Relaxed crystal structures

Ba5As3 (P63/mcm), relaxed in r2SCAN+rVV10:
{"group": "P6_3/mcm", "cell": {"a": 9.472, "c": 7.598}, "sites": [["Ba", "4d", "1/3", "2/3", 0], ["Ba", "6g", 0.2574, 0, 0.25], ["As", "6g", 0.6079, 0, 0.25]]}

Sr5N3 (Cmcm), relaxed in r2SCAN+rVV10:
{"group": "Cmcm", "cell": {"a": 5.12, "b": 12.798, "c": 12.619}, "sites": [["N", "4c", 0, 0.203, 0.25], ["N", "8f", 0, 0.145, 0.5567], ["Sr", "4c", 0, 0.7598, 0.25], ["Sr", "8f", 0, 0.0504, 0.1172], ["Sr", "8f", 0, 0.3129, 0.0752]]}

Ca5N3 (C2/m), relaxed in r2SCAN+rVV10:
{"group": "C2/m", "cell": {"a": 12.454, "b": 3.588, "c": 8.924, "beta": 122.84}, "sites": [["N", "2a", 0, 0, 0], ["N", "4i", 0.4038, 0, 0.5923], ["Ca", "2c", 0, 0, 0.5], ["Ca", "4i", 0.1814, 0, 0.3253], ["Ca", "4i", 0.4305, 0, 0.103]]}

Ba5P3 (Pnma), relaxed in r2SCAN+rVV10:
{"group": "Pnma", "cell": {"a": 13.328, "b": 9.659, "c": 8.689}, "sites": [["Ba", "8d", 0.0968, 0.0305, 0.6769], ["Ba", "4c", 0.215, 0.25, 0.3093], ["Ba", "4c", 0.3082, 0.25, 0.8324], ["Ba", "4c", 0.0008, 0.25, 0.0393], ["P", "8d", 0.1762, 0.9934, 0.0416], ["P", "4c", 0.9931, 0.25, 0.4318]]}

Ba5P3 (Cmcm), relaxed in r2SCAN+rVV10:
{"group": "Cmcm", "cell": {"a": 6.332, "b": 15.514, "c": 15.295}, "sites": [["P", "4c", 0, 0.2039, 0.25], ["P", "8f", 0, 0.1479, 0.5596], ["Ba", "4c", 0, 0.7549, 0.25], ["Ba", "8f", 0, 0.0497, 0.1175], ["Ba", "8f", 0, 0.3152, 0.0732]]}

Ra5N3 (R-3m), relaxed in r2SCAN+rVV10:
{"group": "R-3m", "cell": {"a": 4.088, "c": 56.41}, "sites": [["N", "3a", 0, 0, 0], ["N", "6c", 0, 0, 0.2003], ["Ra", "3b", 0, 0, 0.5], ["Ra", "6c", 0, 0, 0.3057], ["Ra", "6c", 0, 0, 0.1098]]}

Mg5N3 (Cmcm), relaxed in r2SCAN+rVV10:
{"group": "Cmcm", "cell": {"a": 4.083, "b": 10.322, "c": 10.444}, "sites": [["N", "4c", 0, 0.1953, 0.25], ["N", "8f", 0, 0.1448, 0.5622], ["Mg", "4c", 0, 0.7572, 0.25], ["Mg", "8f", 0, 0.0476, 0.1161], ["Mg", "8f", 0, 0.3098, 0.0757]]}

Ra5N3 (C2/m), relaxed in r2SCAN+rVV10:
{"group": "C2/m", "cell": {"a": 14.725, "b": 4.007, "c": 10.296, "beta": 118.9}, "sites": [["N", "2a", 0, 0, 0], ["N", "4i", 0.4234, 0, 0.6385], ["Ra", "2c", 0, 0, 0.5], ["Ra", "4i", 0.1733, 0, 0.3066], ["Ra", "4i", 0.4161, 0, 0.0928]]}

Ca5N3 (C2/c), relaxed in r2SCAN+rVV10:
{"group": "C2/c", "cell": {"a": 12.356, "b": 6.203, "c": 8.845, "beta": 112.76}, "sites": [["N", "4a", 0, 0, 0], ["N", "8f", 0.6211, -0.0096, 0.2093], ["Ca", "8f", 0.9218, 0.3397, 0.0554], ["Ca", "8f", 0.6911, 0.6511, 0.1584], ["Ca", "4e", 0, 0.7939, 0.25]]}

Sr5N3 (C2/m), relaxed in r2SCAN+rVV10:
{"group": "C2/m", "cell": {"a": 13.381, "b": 3.81, "c": 9.526, "beta": 121.8}, "sites": [["N", "2a", 0, 0, 0], ["N", "4i", 0.4037, 0, 0.5968], ["Sr", "2c", 0, 0, 0.5], ["Sr", "4i", 0.1833, 0, 0.3222], ["Sr", "4i", 0.4295, 0, 0.1039]]}
